Relaxed surfaces of AgIn3As2S2 (P-4m2)

Miller indices refer to the conventional cell with roughly a = 4.3 Å, c = 11.9 Å. A slab's termination, or an adsorbate's site, needn't be the most stable one. Unless it was free, the lattice is the bulk crystal's, which may come from another functional.

A (114) slab (5 Ag, 10 As, 15 In and 10 S atoms), relaxed in r2SCAN+rVV10:
40
Lattice="5.9467 0 0 0 16.7754 0 0 0 22.9786" pbc="T T F"
As 1.694 2.07 6.844
As 1.527 6.401 7.004
S 1.191 10.337 7.089
S 1.62 14.586 7.353
In 0.362 4.183 7.631
In 0.49 16.739 7.711
In 0.108 8.378 7.926
Ag 0.427 12.484 7.957
In 2.914 2.075 9.212
Ag 2.526 10.494 9.174
In 2.79 6.349 9.322
As 4.423 16.678 9.338
As 4.373 4.233 9.359
In 3.01 14.457 9.425
S 4.169 8.44 9.505
S 4.353 12.374 9.458
As 1.463 2.12 11.435
In 5.864 4.266 11.515
S 1.398 6.28 11.451
Ag 5.813 8.343 11.489
S 1.398 10.406 11.528
In 5.864 12.421 11.463
As 1.463 14.566 11.544
In 5.926 16.731 11.489
S 4.353 4.313 13.521
S 4.169 8.247 13.474
As 4.423 0.009 13.64
In 3.01 2.229 13.554
As 4.373 12.454 13.62
In 2.79 10.337 13.657
Ag 2.526 6.193 13.805
In 2.914 14.612 13.767
Ag 0.427 4.203 15.022
In 0.108 8.309 15.052
In 0.362 12.504 15.347
In 0.49 16.723 15.268
S 1.62 2.101 15.625
S 1.191 6.35 15.889
As 1.527 10.286 15.974
As 1.694 14.616 16.135

A (114) slab (8 Ag, 16 As, 24 In and 16 S atoms), relaxed in r2SCAN+rVV10 with the first 22 atoms held:
64
Lattice="5.9467 0 0 0 16.7754 0 0 0 29.2693" pbc="T T F"
As 1.487 2.104 11.541
S 1.487 6.278 11.521
In 0 4.244 11.585
In 2.973 10.334 13.491
As 4.46 12.475 13.535
S 4.46 4.17 13.618
Ag 2.973 6.235 13.586
S 4.46 8.301 13.554
In 2.973 14.623 13.586
As 4.46 16.771 13.638
In 2.973 2.136 13.682
In 0 8.226 15.588
As 1.487 10.367 15.632
S 1.487 2.062 15.715
Ag 0 4.127 15.683
S 1.487 6.193 15.651
In 0 12.515 15.683
As 1.487 14.663 15.735
In 0 0.028 15.779
S 4.46 4.085 17.748
In 2.973 6.118 17.684
As 4.46 8.259 17.729
As 1.772 2.114 6.925
As 1.574 6.406 7.061
S 1.216 10.336 7.064
S 1.688 14.632 7.285
In 0.405 4.196 7.708
In 0.553 16.772 7.728
Ag 0.525 12.525 7.897
In 0.163 8.39 7.97
Ag 2.635 10.551 9.077
In 2.953 2.092 9.321
In 3.093 14.473 9.344
As 4.482 16.704 9.35
As 4.429 4.246 9.449
In 2.844 6.355 9.371
S 4.444 12.393 9.403
S 4.207 8.461 9.533
Ag 5.915 8.322 11.419
S 1.502 10.382 11.447
In 0.024 12.405 11.415
As 1.503 14.575 11.427
In 0.013 16.729 11.52
In 2.986 10.409 17.749
As 4.476 12.562 17.842
S 4.476 16.756 17.822
Ag 2.941 2.04 17.851
In 2.997 14.733 17.855
S 1.234 1.902 19.736
As 1.456 6.116 19.82
In 5.818 4.007 19.899
In 5.926 8.27 19.948
As 1.509 10.434 19.92
In 0.12 12.665 19.925
S 1.47 14.745 19.866
Ag 5.608 16.587 20.192
In 3.136 1.972 21.299
Ag 3.499 14.612 21.372
In 3.527 10.366 21.541
In 3.379 6.167 21.561
S 4.662 12.506 21.985
S 4.19 0.026 22.205
As 4.547 3.956 22.209
As 4.746 8.248 22.344
